Relaxed surfaces of Ti3SiC2 (P63/mmc)

Miller indices refer to the conventional cell with roughly a = 3.1 Å, c = 17.6 Å. A slab's termination, or an adsorbate's site, needn't be the most stable one. Unless it was free, the lattice is the bulk crystal's, which may come from another functional.

A (10-10) slab with OH added as an adsorbate (32 C, 1 H, 1 O, 16 Si and 48 Ti atoms), relaxed in r2SCAN with the first 48 atoms held:
98
Lattice="6.1348 0 0 0 17.6797 0 0 0 27.9823" pbc="T T F"
Si 0 4.42 6.432
Si 3.067 4.42 6.432
Ti 1.534 2.386 7.16
Ti 4.601 2.386 7.16
Ti 1.534 6.454 7.16
Ti 4.601 6.454 7.16
C 0 1.207 7.847
C 3.067 1.207 7.847
C 0 7.632 7.847
C 3.067 7.632 7.847
Si 1.534 4.42 8.805
Si 4.601 4.42 8.805
Ti 1.534 0.026 8.85
Ti 4.601 0.026 8.85
Ti 1.534 8.814 8.85
Ti 4.601 8.814 8.85
C 0 10.143 9.6
C 3.067 10.143 9.6
C 0 16.377 9.6
C 3.067 16.377 9.6
Ti 0 2.376 9.683
Ti 3.067 2.376 9.683
Ti 0 6.464 9.683
Ti 3.067 6.464 9.683
C 1.534 1.257 10.548
C 4.601 1.257 10.548
C 1.534 7.582 10.548
C 4.601 7.582 10.548
Ti 1.534 11.203 10.489
Ti 4.601 11.203 10.489
Ti 1.534 15.316 10.489
Ti 4.601 15.316 10.489
Si 0 13.26 11.33
Si 3.067 13.26 11.33
Ti 0 0.001 11.44
Ti 3.067 0.001 11.44
Si 0 4.42 11.353
Si 3.067 4.42 11.353
Ti 0 8.839 11.44
Ti 3.067 8.839 11.44
Ti 1.534 2.401 12.312
Ti 4.601 2.401 12.312
Ti 1.534 6.439 12.312
Ti 4.601 6.439 12.312
C 1.534 10.137 12.286
C 4.601 10.137 12.286
C 1.534 16.383 12.286
C 4.601 16.383 12.286
C 0 1.292 13.199
C 3.067 1.295 13.197
C 0 7.547 13.198
C 3.067 7.545 13.196
Ti 0 11.238 13.162
Ti 3.068 11.25 13.16
Ti 0 15.281 13.159
Ti 3.068 15.267 13.162
Ti 1.534 8.849 14.042
Ti 4.601 8.849 14.043
Ti 1.533 17.67 14.041
Ti 4.602 17.67 14.041
Si 1.506 13.259 14.09
Si 4.629 13.258 14.092
Si 1.519 4.418 14.161
Si 4.616 4.418 14.161
C -0.001 10.116 14.946
C 3.068 10.116 14.939
C 0 16.406 14.938
C 3.068 16.405 14.931
Ti 0 2.343 15.007
Ti 3.068 2.351 14.997
Ti 0 6.492 15.002
Ti 3.067 6.484 14.995
Ti 1.552 11.235 15.815
Ti 4.582 11.236 15.818
Ti 1.542 15.277 15.787
Ti 4.594 15.277 15.788
C 1.536 1.282 15.891
C 4.599 1.282 15.892
C 1.537 7.551 15.887
C 4.598 7.552 15.887
Si 0.002 13.243 16.51
Ti 0.001 8.895 16.648
Ti 3.066 8.869 16.613
Ti 0 17.613 16.645
Ti 3.068 17.643 16.616
Si 3.066 13.235 16.866
C 1.505 10.088 17.611
C 4.63 10.086 17.619
C 1.51 16.42 17.627
C 4.626 16.419 17.627
Ti 0.007 11.326 18.306
Ti 0.001 15.145 18.295
Ti 3.068 15.366 18.371
Ti 3.08 10.901 18.72
Si 1.817 13.243 19.109
Si 4.323 13.243 19.105
O 3.089 10.071 20.334
H 3.57 9.4 20.815

A (10-10) slab with OH added as an adsorbate (32 C, 1 H, 1 O, 16 Si and 48 Ti atoms), relaxed in r2SCAN with the first 48 atoms held:
98
Lattice="6.1348 0 0 0 17.6797 0 0 0 27.9823" pbc="T T F"
Si 0 4.42 6.432
Si 3.067 4.42 6.432
Ti 1.534 2.386 7.16
Ti 4.601 2.386 7.16
Ti 1.534 6.454 7.16
Ti 4.601 6.454 7.16
C 0 1.207 7.847
C 3.067 1.207 7.847
C 0 7.632 7.847
C 3.067 7.632 7.847
Si 1.534 4.42 8.805
Si 4.601 4.42 8.805
Ti 1.534 0.026 8.85
Ti 4.601 0.026 8.85
Ti 1.534 8.814 8.85
Ti 4.601 8.814 8.85
C 0 10.143 9.6
C 3.067 10.143 9.6
C 0 16.377 9.6
C 3.067 16.377 9.6
Ti 0 2.376 9.683
Ti 3.067 2.376 9.683
Ti 0 6.464 9.683
Ti 3.067 6.464 9.683
C 1.534 1.257 10.548
C 4.601 1.257 10.548
C 1.534 7.582 10.548
C 4.601 7.582 10.548
Ti 1.534 11.203 10.489
Ti 4.601 11.203 10.489
Ti 1.534 15.316 10.489
Ti 4.601 15.316 10.489
Si 0 13.26 11.33
Si 3.067 13.26 11.33
Ti 0 0.001 11.44
Ti 3.067 0.001 11.44
Si 0 4.42 11.353
Si 3.067 4.42 11.353
Ti 0 8.839 11.44
Ti 3.067 8.839 11.44
Ti 1.534 2.401 12.312
Ti 4.601 2.401 12.312
Ti 1.534 6.439 12.312
Ti 4.601 6.439 12.312
C 1.534 10.137 12.286
C 4.601 10.137 12.286
C 1.534 16.383 12.286
C 4.601 16.383 12.286
C 0 1.295 13.196
C 3.068 1.295 13.196
C 0 7.545 13.195
C 3.067 7.545 13.195
Ti 0 11.242 13.18
Ti 3.067 11.242 13.18
Ti 0 15.279 13.178
Ti 3.068 15.279 13.178
Ti 1.534 0 14.04
Ti 1.534 8.84 14.037
Ti 4.601 8.841 14.039
Ti 4.601 17.676 14.043
Si 1.534 4.42 14.131
Si 4.601 4.419 14.131
Si 1.534 13.258 14.136
Si 4.601 13.257 14.138
C 3.069 10.092 14.94
C 6.132 10.093 14.94
C 3.07 16.426 14.936
C 6.132 16.426 14.936
Ti 0 2.372 14.985
Ti 3.068 2.372 14.985
Ti -0.001 6.466 14.984
Ti 3.068 6.466 14.984
Ti 1.533 11.209 15.824
Ti 4.601 11.216 15.824
Ti 1.534 15.313 15.806
Ti 4.601 15.293 15.826
C 1.534 1.32 15.874
C 4.601 1.32 15.875
C 1.533 7.519 15.871
C 4.601 7.519 15.872
Ti 0 8.845 16.625
Ti 3.066 8.845 16.625
Si 0.034 13.248 16.636
Si 3.033 13.247 16.636
Ti 3.069 17.671 16.628
Ti 6.133 17.671 16.629
C 1.533 10.012 17.647
C 4.6 10 17.599
C 1.534 16.526 17.639
C 4.601 16.514 17.644
Ti 3.074 11.173 18.337
Ti 6.127 11.174 18.337
Ti 0.017 15.326 18.292
Ti 3.05 15.327 18.292
Si 4.6 13.353 18.726
Si 1.533 13.262 18.952
O 4.601 11.858 19.831
H 4.609 12.03 20.78

A (10-10) slab (32 C, 16 Si and 48 Ti atoms), relaxed in r2SCAN with the first 48 atoms held:
96
Lattice="6.1348 0 0 0 17.6797 0 0 0 27.9823" pbc="T T F"
Si 0 4.42 6.432
Si 3.067 4.42 6.432
Ti 1.534 2.386 7.16
Ti 4.601 2.386 7.16
Ti 1.534 6.454 7.16
Ti 4.601 6.454 7.16
C 0 1.207 7.847
C 3.067 1.207 7.847
C 0 7.632 7.847
C 3.067 7.632 7.847
Si 1.534 4.42 8.805
Si 4.601 4.42 8.805
Ti 1.534 0.026 8.85
Ti 4.601 0.026 8.85
Ti 1.534 8.814 8.85
Ti 4.601 8.814 8.85
C 0 10.143 9.6
C 3.067 10.143 9.6
C 0 16.377 9.6
C 3.067 16.377 9.6
Ti 0 2.376 9.683
Ti 3.067 2.376 9.683
Ti 0 6.464 9.683
Ti 3.067 6.464 9.683
C 1.534 1.257 10.548
C 4.601 1.257 10.548
C 1.534 7.582 10.548
C 4.601 7.582 10.548
Ti 1.534 11.203 10.489
Ti 4.601 11.203 10.489
Ti 1.534 15.316 10.489
Ti 4.601 15.316 10.489
Si 0 13.26 11.33
Si 3.067 13.26 11.33
Ti 0 0.001 11.44
Ti 3.067 0.001 11.44
Si 0 4.42 11.353
Si 3.067 4.42 11.353
Ti 0 8.839 11.44
Ti 3.067 8.839 11.44
Ti 1.534 2.401 12.312
Ti 4.601 2.401 12.312
Ti 1.534 6.439 12.312
Ti 4.601 6.439 12.312
C 1.534 10.137 12.286
C 4.601 10.137 12.286
C 1.534 16.383 12.286
C 4.601 16.383 12.286
C 0 1.294 13.2
C 3.067 1.296 13.198
C 0 7.545 13.2
C 3.067 7.543 13.198
Ti 0 11.237 13.162
Ti 3.067 11.246 13.162
Ti 0 15.282 13.162
Ti 3.067 15.273 13.161
Ti 1.533 8.847 14.043
Ti 4.602 8.847 14.043
Ti 1.533 17.672 14.044
Ti 4.602 17.672 14.044
Si 1.512 13.26 14.102
Si 4.623 13.26 14.103
Si 1.521 4.42 14.162
Si 4.614 4.42 14.162
C 0 10.108 14.941
C 3.067 10.111 14.928
C 0 16.411 14.941
C 3.068 16.408 14.928
Ti 0 2.347 15.006
Ti 3.068 2.354 14.997
Ti 0 6.493 15.006
Ti 3.067 6.485 14.997
Ti 1.543 11.233 15.795
Ti 4.592 11.234 15.796
Ti 1.543 15.285 15.795
Ti 4.592 15.285 15.795
C 1.535 1.286 15.89
C 4.6 1.286 15.891
C 1.535 7.553 15.89
C 4.6 7.553 15.89
Si 0 13.259 16.5
Ti 0 8.9 16.649
Ti 3.067 8.874 16.618
Ti 0 17.619 16.649
Ti 3.068 17.645 16.618
Si 3.066 13.259 16.881
C 1.513 10.087 17.634
C 4.622 10.088 17.634
C 1.513 16.431 17.633
C 4.622 16.43 17.634
Ti 0 11.378 18.29
Ti 0 15.14 18.291
Ti 3.067 11.127 18.391
Ti 3.067 15.391 18.39
Si 1.8 13.259 19.183
Si 4.335 13.259 19.181

A (10-10) slab with H2O added as an adsorbate (32 C, 2 H, 1 O, 16 Si and 48 Ti atoms), relaxed in r2SCAN with the first 48 atoms held:
99
Lattice="6.1348 0 0 0 17.6797 0 0 0 27.9823" pbc="T T F"
Si 0 4.42 6.432
Si 3.067 4.42 6.432
Ti 1.534 2.386 7.16
Ti 4.601 2.386 7.16
Ti 1.534 6.454 7.16
Ti 4.601 6.454 7.16
C 0 1.207 7.847
C 3.067 1.207 7.847
C 0 7.632 7.847
C 3.067 7.632 7.847
Si 1.534 4.42 8.805
Si 4.601 4.42 8.805
Ti 1.534 0.026 8.85
Ti 4.601 0.026 8.85
Ti 1.534 8.814 8.85
Ti 4.601 8.814 8.85
C 0 10.143 9.6
C 3.067 10.143 9.6
C 0 16.377 9.6
C 3.067 16.377 9.6
Ti 0 2.376 9.683
Ti 3.067 2.376 9.683
Ti 0 6.464 9.683
Ti 3.067 6.464 9.683
C 1.534 1.257 10.548
C 4.601 1.257 10.548
C 1.534 7.582 10.548
C 4.601 7.582 10.548
Ti 1.534 11.203 10.489
Ti 4.601 11.203 10.489
Ti 1.534 15.316 10.489
Ti 4.601 15.316 10.489
Si 0 13.26 11.33
Si 3.067 13.26 11.33
Ti 0 0.001 11.44
Ti 3.067 0.001 11.44
Si 0 4.42 11.353
Si 3.067 4.42 11.353
Ti 0 8.839 11.44
Ti 3.067 8.839 11.44
Ti 1.534 2.401 12.312
Ti 4.601 2.401 12.312
Ti 1.534 6.439 12.312
Ti 4.601 6.439 12.312
C 1.534 10.137 12.286
C 4.601 10.137 12.286
C 1.534 16.383 12.286
C 4.601 16.383 12.286
C 0 1.294 13.198
C 3.067 1.293 13.201
C 0 7.545 13.198
C 3.067 7.547 13.2
Ti 0 11.249 13.16
Ti 3.067 11.238 13.159
Ti 0 15.271 13.159
Ti 3.068 15.281 13.16
Ti 1.534 8.85 14.043
Ti 4.6 8.85 14.043
Ti 1.535 17.669 14.042
Ti 4.6 17.669 14.043
Si 1.558 13.26 14.093
Si 4.577 13.261 14.095
Si 1.546 4.42 14.165
Si 4.589 4.42 14.165
C 0 10.117 14.926
C 3.067 10.114 14.94
C 0 16.402 14.928
C 3.068 16.403 14.942
Ti 3.068 2.344 15.007
Ti 0 2.35 14.997
Ti 0 6.491 14.998
Ti 3.067 6.497 15.008
Ti 1.524 11.243 15.793
Ti 4.61 11.242 15.792
Ti 1.522 15.276 15.798
Ti 4.615 15.279 15.802
C 1.532 1.282 15.891
C 4.603 1.282 15.89
C 1.532 7.559 15.892
C 4.602 7.559 15.892
Si 3.069 13.259 16.458
Ti 0 8.882 16.614
Ti 3.067 8.91 16.647
Ti 0.001 17.638 16.609
Ti 3.067 17.611 16.648
Si 6.127 13.282 16.945
C 1.554 10.101 17.63
C 4.58 10.1 17.631
C 1.554 16.422 17.625
C 4.582 16.432 17.64
Ti 3.068 11.403 18.278
Ti 3.065 15.108 18.258
Ti 0 11.12 18.409
Ti 0.005 15.47 18.505
Si 1.255 13.257 19.198
Si 4.875 13.253 19.202
O 5.993 16.376 20.508
H 5.267 17.011 20.46
H 5.675 15.644 21.055

A (10-10) slab with H2O added as an adsorbate (32 C, 2 H, 1 O, 16 Si and 48 Ti atoms), relaxed in r2SCAN with the first 48 atoms held:
99
Lattice="6.1348 0 0 0 17.6797 0 0 0 27.9823" pbc="T T F"
Si 0 4.42 6.432
Si 3.067 4.42 6.432
Ti 1.534 2.386 7.16
Ti 4.601 2.386 7.16
Ti 1.534 6.454 7.16
Ti 4.601 6.454 7.16
C 0 1.207 7.847
C 3.067 1.207 7.847
C 0 7.632 7.847
C 3.067 7.632 7.847
Si 1.534 4.42 8.805
Si 4.601 4.42 8.805
Ti 1.534 0.026 8.85
Ti 4.601 0.026 8.85
Ti 1.534 8.814 8.85
Ti 4.601 8.814 8.85
C 0 10.143 9.6
C 3.067 10.143 9.6
C 0 16.377 9.6
C 3.067 16.377 9.6
Ti 0 2.376 9.683
Ti 3.067 2.376 9.683
Ti 0 6.464 9.683
Ti 3.067 6.464 9.683
C 1.534 1.257 10.548
C 4.601 1.257 10.548
C 1.534 7.582 10.548
C 4.601 7.582 10.548
Ti 1.534 11.203 10.489
Ti 4.601 11.203 10.489
Ti 1.534 15.316 10.489
Ti 4.601 15.316 10.489
Si 0 13.26 11.33
Si 3.067 13.26 11.33
Ti 0 0.001 11.44
Ti 3.067 0.001 11.44
Si 0 4.42 11.353
Si 3.067 4.42 11.353
Ti 0 8.839 11.44
Ti 3.067 8.839 11.44
Ti 1.534 2.401 12.312
Ti 4.601 2.401 12.312
Ti 1.534 6.439 12.312
Ti 4.601 6.439 12.312
C 1.534 10.137 12.286
C 4.601 10.137 12.286
C 1.534 16.383 12.286
C 4.601 16.383 12.286
C 0 1.293 13.198
C 3.067 1.297 13.197
C 0 7.543 13.198
C 3.067 7.542 13.198
Ti 0 11.24 13.171
Ti 3.067 11.241 13.171
Ti 0 15.282 13.171
Ti 3.067 15.28 13.172
Ti 1.534 8.842 14.041
Ti 4.601 8.842 14.041
Ti 1.531 17.678 14.048
Ti 4.604 17.678 14.048
Si 1.529 4.42 14.15
Si 4.605 4.42 14.15
Si 1.529 13.261 14.129
Si 4.606 13.261 14.129
C 0 10.096 14.934
C 3.067 10.097 14.934
C 0 16.426 14.943
C 3.067 16.422 14.934
Ti 0 2.363 14.98
Ti 3.067 2.363 14.99
Ti 0 6.478 14.994
Ti 3.067 6.478 14.994
Ti 1.534 11.216 15.799
Ti 4.601 11.216 15.799
Ti 1.525 15.309 15.8
Ti 4.609 15.309 15.8
C 1.541 1.314 15.887
C 4.593 1.314 15.887
C 1.534 7.535 15.886
C 4.601 7.535 15.886
Ti 0 8.866 16.631
Ti 3.067 8.868 16.633
Ti 3.067 17.642 16.625
Ti 0 0.014 16.705
Si 0 13.258 16.669
Si 3.067 13.262 16.666
C 1.535 10.049 17.636
C 4.6 10.049 17.636
C 1.543 16.456 17.636
C 4.592 16.456 17.636
H 0.764 1.986 18.244
H 5.371 1.986 18.244
Ti 0 11.221 18.32
Ti 3.067 11.233 18.32
Ti 0 15.287 18.322
Ti 3.067 15.281 18.326
O 0 1.455 18.509
Si 1.515 13.254 19.06
Si 4.62 13.254 19.06
